Relaxed crystal structures

LiMnO2 (Imma), relaxed in r2SCAN+U:
{"group": "Imma", "cell": {"a": 5.855, "b": 8.227, "c": 5.854}, "sites": [["Mn", "4a", 0, 0, 0], ["Li", "4b", 0, 0, 0.5], ["Mn", "4c", 0.25, 0.25, 0.25], ["Li", "4d", 0.25, 0.25, 0.75], ["O", "4e", 0, 0.25, -0.0176], ["O", "4e", 0, 0.25, 0.46], ["O", "8g", 0.25, 0.0096, 0.25]]}
